Relaxed structures: Mo on ZnTe(001)

The contact is strained to fit the semiconductor's face, in one or more orientations, and the learned potential PET-MAD chose the terminations. DFT then relaxed each cell, with the semiconductor's middle held.

A periodic cell with two interfaces (Mo48Te29Zn24), relaxed in r2SCAN:
101
Lattice="4.3237 4.3237 0 -8.6474 4.3237 0 2.0253 -0.26 39.7862" pbc="T T T"
Zn -2.162 2.162 0.764
Zn 2.162 2.162 0.764
Zn -2.162 6.486 0.764
Te -6.486 4.324 2.293
Te -2.162 4.324 2.293
Te 2.162 4.324 2.293
Zn -4.324 4.324 3.822
Zn 0 4.324 3.822
Zn 4.324 4.324 3.822
Te 0 2.162 5.35
Te -4.324 6.486 5.35
Te 0 6.486 5.35
Zn 2.168 2.131 6.813
Zn -2.18 6.412 6.891
Zn -2.206 2.263 6.99
Te -6.116 4.306 8.222
Te 2.041 4.255 8.519
Te -2.056 4.363 8.547
Zn 0.171 0.208 8.947
Zn -2.244 4.233 11.212
Te -0.236 2.173 11.256
Zn 1.947 4.254 11.275
Te 0.053 6.318 11.284
Te -5.502 5.361 11.545
Te -3.325 7.424 11.531
Mo -1.722 5.89 13.448
Mo 1.511 2.591 13.465
Mo -3.907 3.715 13.487
Mo 3.689 4.785 13.48
Mo -1.253 3.227 13.618
Mo 1.03 5.27 13.636
Mo -6.594 4.245 13.754
Mo -4.434 6.417 13.762
Mo -2.27 2.086 15.731
Mo -0.113 4.245 15.726
Mo 0.429 1.546 15.752
Mo 2.6 3.701 15.809
Mo -2.822 4.795 15.804
Mo -0.65 6.946 15.753
Mo -5.512 5.329 15.868
Mo -3.356 7.488 15.868
Mo 1.494 2.643 18.005
Mo -1.188 3.159 17.998
Mo -3.886 3.695 18.009
Mo -6.597 4.247 18.031
Mo 3.664 4.798 18.012
Mo 0.966 5.334 17.999
Mo -1.717 5.85 18.005
Mo -4.435 6.409 18.043
Mo -2.274 2.085 20.215
Mo 2.599 3.695 20.248
Mo -0.111 4.245 20.228
Mo -2.823 4.8 20.248
Mo 0.444 1.526 20.255
Mo -5.52 5.335 20.259
Mo -0.667 6.965 20.251
Mo -3.35 7.482 20.259
Mo -1.197 3.166 22.393
Mo -3.884 3.7 22.449
Mo 0.974 5.326 22.39
Mo 1.507 2.618 22.508
Mo -6.597 4.245 22.529
Mo 3.657 4.792 22.454
Mo -1.73 5.872 22.504
Mo -4.435 6.412 22.53
Mo -2.28 2.081 24.5
Mo -0.11 4.245 24.506
Mo -5.459 5.265 24.62
Mo -3.414 7.556 24.638
Mo 0.423 1.566 24.787
Mo 2.574 3.698 24.798
Mo -2.788 4.783 24.777
Mo -0.652 6.922 24.788
Te -1.235 3.165 26.716
Te 1.033 5.297 26.731
Te 2.156 1.929 26.977
Zn 4.234 4.216 27.038
Zn -4.444 4.338 26.976
Te -2.37 6.528 26.992
Zn -0.246 6.078 29.414
Te 4.117 4.021 29.701
Te -4.376 4.224 29.73
Te -0.135 3.694 30.061
Zn -6.716 4.162 31.189
Zn 2.091 4.071 31.39
Zn -2.258 4.09 31.517
Te -2.316 1.887 32.949
Te 2.05 1.881 32.901
Te -2.303 6.33 32.87
Zn -0.137 1.902 34.436
Zn -4.46 6.226 34.436
Zn -0.137 6.226 34.436
Te -4.46 4.064 35.965
Te -0.137 4.064 35.965
Te 4.187 4.064 35.965
Zn -6.622 4.064 37.493
Zn -2.298 4.064 37.493
Zn 2.025 4.064 37.493
Te -2.298 1.902 39.022
Te 2.025 1.902 39.022
Te -2.298 6.226 39.022

A periodic cell with two interfaces (Mo81Te45Zn39), relaxed in r2SCAN:
165
Lattice="4.3237 8.6474 0 -8.6474 4.3237 0 -1.6527 -1.5523 39.9212" pbc="T T T"
Zn -2.162 2.162 0.764
Zn -6.486 6.486 0.764
Zn -2.162 6.486 0.764
Zn 2.162 6.486 0.764
Zn -2.162 10.809 0.764
Te -6.486 4.324 2.293
Te -2.162 4.324 2.293
Te -6.486 8.647 2.293
Te -2.162 8.647 2.293
Te 2.162 8.647 2.293
Zn -8.647 4.324 3.822
Zn -4.324 4.324 3.822
Zn 0 4.324 3.822
Zn -4.324 8.647 3.822
Zn 0 8.647 3.822
Te -4.324 2.162 5.35
Te 0 2.162 5.35
Te -4.324 6.486 5.35
Te 0 6.486 5.35
Te -4.324 10.809 5.35
Zn -2.194 2.024 6.874
Zn -6.459 6.381 6.896
Zn 2.202 6.501 6.902
Zn -2.154 6.622 6.897
Zn -2.186 10.89 6.993
Te -2.339 4.314 8.208
Te -6.024 8.534 8.427
Zn 0.123 4.335 8.488
Te -6.941 4.429 8.518
Te 1.994 8.523 8.508
Te -1.877 8.781 8.49
Te -1.374 2.003 11.114
Te -4.583 3.542 11.079
Te -3.014 6.723 11.101
Te -4.341 10.843 11.074
Zn -7.109 5.23 11.164
Te 0.161 5.191 11.167
Zn -5.878 7.825 11.233
Zn 1.267 8.1 11.184
Zn -1.307 9.274 11.174
Mo -2.156 4.359 12.778
Mo -0.709 -0.012 12.89
Mo -3.591 1.535 12.853
Mo -6.556 2.885 12.885
Mo 0.651 2.94 12.856
Mo -5.008 5.755 12.85
Mo 2.197 5.828 12.888
Mo -0.774 7.196 12.865
Mo -3.647 8.728 12.885
Mo -1.461 2.209 14.268
Mo -4.333 3.639 14.264
Mo -7.224 5.069 14.271
Mo -0.027 5.078 14.282
Mo -2.9 6.51 14.262
Mo -5.781 7.966 14.273
Mo 1.428 7.966 14.274
Mo -1.465 9.404 14.269
Mo -4.344 10.842 14.326
Mo -3.622 1.47 15.849
Mo -6.494 2.921 15.848
Mo 0.712 2.916 15.848
Mo -2.181 4.357 15.829
Mo -5.068 5.803 15.847
Mo 2.141 5.802 15.849
Mo -0.734 7.248 15.85
Mo -3.619 8.677 15.849
Mo -0.737 0.043 15.852
Mo -1.46 2.204 17.379
Mo -4.337 3.64 17.371
Mo -7.22 5.086 17.384
Mo -0.022 5.082 17.378
Mo -2.901 6.516 17.365
Mo -5.787 7.959 17.38
Mo 1.419 7.967 17.385
Mo -1.455 9.403 17.375
Mo -4.343 10.847 17.399
Mo -0.74 0.042 18.936
Mo -3.619 1.483 18.939
Mo -6.5 2.921 18.925
Mo 0.702 2.921 18.939
Mo -2.177 4.359 18.926
Mo -5.062 5.802 18.935
Mo 2.144 5.802 18.927
Mo -0.736 7.244 18.936
Mo -3.62 8.683 18.926
Mo -1.461 2.204 20.492
Mo -4.339 3.641 20.474
Mo -7.226 5.086 20.485
Mo -0.02 5.079 20.483
Mo -2.899 6.519 20.463
Mo -5.786 7.961 20.476
Mo 1.424 7.967 20.482
Mo -1.454 9.405 20.466
Mo -4.343 10.855 20.479
Mo -0.737 0.043 22.022
Mo -3.616 1.485 22.049
Mo -6.503 2.926 21.998
Mo 0.699 2.925 22.046
Mo -2.181 4.373 22.009
Mo -5.065 5.803 22.026
Mo 2.142 5.808 21.998
Mo -0.739 7.246 22.029
Mo -3.623 8.689 21.996
Mo -1.461 2.202 23.603
Mo -4.354 3.644 23.582
Mo -7.229 5.087 23.592
Mo -0.015 5.093 23.606
Mo -2.907 6.545 23.57
Mo -5.786 7.954 23.572
Mo 1.425 7.975 23.578
Mo -1.451 9.397 23.55
Mo -4.338 10.845 23.561
Mo -6.48 2.874 24.946
Mo 2.155 5.8 24.934
Mo -0.783 0.136 25.023
Mo -2.171 4.342 24.966
Mo -5.134 5.876 25.021
Mo -0.713 7.371 25.029
Mo -3.6 8.681 24.951
Mo -3.637 1.346 25.087
Mo 0.76 2.841 25.06
Zn -4.277 3.756 26.5
Zn -2.854 6.383 26.465
Zn -0.167 5.19 26.617
Te -7.163 4.827 26.745
Te -1.513 2.336 26.756
Te 1.551 7.738 26.801
Te -5.716 8.159 26.755
Te -1.65 9.483 26.829
Te -0.064 5.186 29.279
Zn -2.72 5.009 29.406
Te -3.823 2.708 29.778
Te -3.772 7.325 29.848
Te 0.471 2.384 29.916
Te -8.141 3.262 29.885
Zn -5.993 2.92 31.322
Zn -1.705 2.626 31.413
Zn -5.958 7 31.382
Zn -2.147 7.117 31.836
Zn -5.374 11.397 31.788
Te -1.655 4.85 33.02
Te -5.979 9.187 32.984
Te -1.634 9.369 33.001
Te -1.688 0.593 33.091
Te -5.947 4.941 33.055
Zn -3.815 0.61 34.571
Zn -8.138 4.933 34.571
Zn -3.815 4.933 34.571
Zn 0.509 4.933 34.571
Zn -3.815 9.257 34.571
Te -8.138 2.771 36.099
Te -3.815 2.771 36.099
Te 0.509 2.771 36.099
Te -3.815 7.095 36.099
Te 0.509 7.095 36.099
Zn -5.976 2.771 37.628
Zn -1.653 2.771 37.628
Zn -5.976 7.095 37.628
Zn -1.653 7.095 37.628
Zn 2.671 7.095 37.628
Te -1.653 0.61 39.157
Te -5.976 4.933 39.157
Te -1.653 4.933 39.157
Te -5.976 9.257 39.157
Te -1.653 9.257 39.157

A periodic cell with two interfaces (Mo33Te18Zn15), relaxed in r2SCAN:
66
Lattice="4.3237 4.3237 0 -4.3237 4.3237 0 0.158 -2.1674 38.7056" pbc="T T T"
Zn -2.162 2.162 0.764
Zn 2.162 2.162 0.764
Te -2.162 4.324 2.293
Te 2.162 4.324 2.293
Zn 0 0 3.822
Zn 0 4.324 3.822
Te 0 2.162 5.35
Te 0 6.486 5.35
Zn -2.152 2.115 6.881
Zn 2.172 2.21 6.881
Te 1.854 4.324 8.385
Te -2.032 4.324 8.47
Zn -0.127 0.001 9.214
Te 0.169 2.161 11.112
Te 0.166 6.489 11.113
Zn -1.966 4.321 11.311
Mo -2.003 2.074 12.95
Mo 0.079 0.002 12.954
Mo 2.319 2.234 12.963
Mo 0.239 4.327 12.988
Mo -2.007 4.316 14.508
Mo 0.161 2.167 14.605
Mo 2.324 4.32 14.581
Mo 0.16 6.472 14.603
Mo 0.164 -0.006 16.15
Mo -2.001 2.158 16.152
Mo 2.323 2.156 16.162
Mo 0.156 4.318 16.164
Mo 0.16 2.159 17.795
Mo -2.002 4.321 17.779
Mo 2.321 4.32 17.784
Mo 0.16 6.484 17.795
Mo 0.163 -0.004 19.406
Mo -2.002 2.162 19.36
Mo 2.322 2.156 19.388
Mo 0.158 4.32 19.409
Mo 0.16 2.159 21.032
Mo -2.003 4.323 21.032
Mo 2.321 4.32 21.01
Mo 0.158 6.484 21.032
Mo 0.155 -0.003 22.618
Mo -2.003 2.164 22.567
Mo 2.321 2.152 22.636
Mo 0.163 4.321 22.617
Mo 0.168 2.161 24.243
Mo 2.321 4.333 24.208
Mo 0.15 6.485 24.243
Mo -2.003 4.302 24.262
Mo 2.321 2.172 25.707
Te 0.111 -0.001 26.164
Te 0.207 4.323 26.164
Zn -2.003 4.257 27.884
Te 2.32 2.328 28.735
Te -2.003 1.91 28.764
Zn 0.106 2.172 30.301
Zn 0.211 6.496 30.301
Te 0.167 0.004 31.829
Te 0.149 4.328 31.829
Zn -2.004 4.318 33.355
Zn 2.32 4.318 33.355
Te -2.004 2.156 34.884
Te 2.32 2.156 34.884
Zn 0.158 2.156 36.413
Zn 0.158 6.48 36.413
Te 0.158 -0.006 37.941
Te 0.158 4.318 37.941

A periodic cell with two interfaces (Mo57Te34Zn30), relaxed in r2SCAN:
121
Lattice="8.6474 0 0 0 8.6474 0 -0.158 2.1192 36.9913" pbc="T T T"
Zn 2.162 2.162 0.764
Zn 6.486 2.162 0.764
Zn 2.162 6.486 0.764
Zn 6.486 6.486 0.764
Te 2.162 4.324 2.293
Te 6.486 4.324 2.293
Te 2.162 8.647 2.293
Te 6.486 8.647 2.293
Zn 0 4.324 3.822
Zn 4.324 4.324 3.822
Zn 0 8.647 3.822
Zn 4.324 8.647 3.822
Te 0 2.162 5.35
Te 4.324 2.162 5.35
Te 0 6.486 5.35
Te 4.324 6.486 5.35
Zn 2.16 2.15 6.882
Zn 6.485 2.127 6.896
Zn 2.155 6.491 6.902
Zn 6.491 6.48 6.88
Te 1.885 4.303 8.438
Te 6.74 4.312 8.425
Te 6.724 8.615 8.431
Te 1.957 8.659 8.431
Zn 4.315 4.362 8.893
Zn 4.345 8.562 9.232
Te 3.494 6.541 11.305
Te 0.355 1.948 11.395
Te 5.187 2.074 11.483
Te 8.071 6.469 11.52
Zn 1.646 4.269 12.947
Mo 1.64 8.568 12.893
Mo 7.35 8.743 12.938
Mo 7.311 4.213 12.97
Mo 4.593 4.367 12.965
Mo 4.442 8.56 12.982
Mo 3.503 2.158 14.004
Mo 6.433 6.439 14.02
Mo 3.478 6.407 14.131
Mo 0.589 6.502 14.11
Mo 0.643 2.065 14.15
Mo 6.337 2.113 14.153
Mo 8.289 4.259 15.339
Mo 2.514 8.589 15.341
Mo 2.539 4.281 15.404
Mo 5.388 4.291 15.389
Mo 5.371 8.594 15.38
Mo 8.285 8.627 15.351
Mo 1.597 2.118 16.618
Mo 4.472 2.111 16.593
Mo 7.351 2.124 16.635
Mo 1.572 6.445 16.627
Mo 4.502 6.438 16.613
Mo 7.35 6.441 16.593
Mo 0.627 4.278 17.918
Mo 3.483 4.285 17.908
Mo 6.418 4.288 17.899
Mo 0.633 8.602 17.893
Mo 3.485 8.602 17.914
Mo 6.409 8.608 17.892
Mo 2.592 2.121 19.126
Mo 5.459 2.129 19.141
Mo 2.592 6.445 19.122
Mo 5.46 6.433 19.142
Mo 8.339 2.126 19.201
Mo 8.332 6.437 19.197
Mo 4.524 4.281 20.445
Mo 7.404 4.285 20.44
Mo 4.519 8.608 20.419
Mo 7.406 8.6 20.401
Mo 1.61 4.285 20.494
Mo 1.613 8.607 20.477
Mo 3.555 2.124 21.637
Mo 3.555 6.438 21.64
Mo 0.693 2.127 21.69
Mo 6.46 2.122 21.718
Mo 0.699 6.441 21.691
Mo 6.462 6.442 21.72
Mo 5.462 8.606 22.834
Mo 5.463 4.284 22.921
Mo 2.563 4.285 23.02
Mo 2.575 8.61 22.978
Mo 8.318 8.604 22.979
Mo 8.277 4.284 23.114
Mo 1.588 2.093 24.104
Mo 1.592 6.472 24.103
Mo 7.393 2.032 24.175
Mo 7.381 6.537 24.176
Te 4.404 2.088 24.281
Te 4.4 6.48 24.284
Zn 1.016 4.283 25.504
Zn 0.642 8.605 25.456
Zn 6.844 4.279 25.589
Te 6.462 2.026 27.014
Te 1.82 2.094 27.021
Te 1.816 6.471 27.025
Te 6.461 6.532 27.014
Zn 4.17 2.123 28.438
Zn 4.166 6.438 28.44
Zn 8.439 2.129 28.692
Zn 8.437 6.436 28.696
Te 4.159 4.28 30.014
Te 4.16 8.605 30.016
Te 8.488 4.281 30.166
Te 8.49 8.607 30.163
Zn 2.004 4.281 31.641
Zn 6.328 4.281 31.641
Zn 2.004 8.605 31.641
Zn 6.328 8.605 31.641
Te 2.004 2.119 33.17
Te 6.328 2.119 33.17
Te 2.004 6.443 33.17
Te 6.328 6.443 33.17
Zn 4.166 2.119 34.698
Zn 8.489 2.119 34.698
Zn 4.166 6.443 34.698
Zn 8.489 6.443 34.698
Te 4.166 4.281 36.227
Te 8.489 4.281 36.227
Te 4.166 8.605 36.227
Te 8.489 8.605 36.227
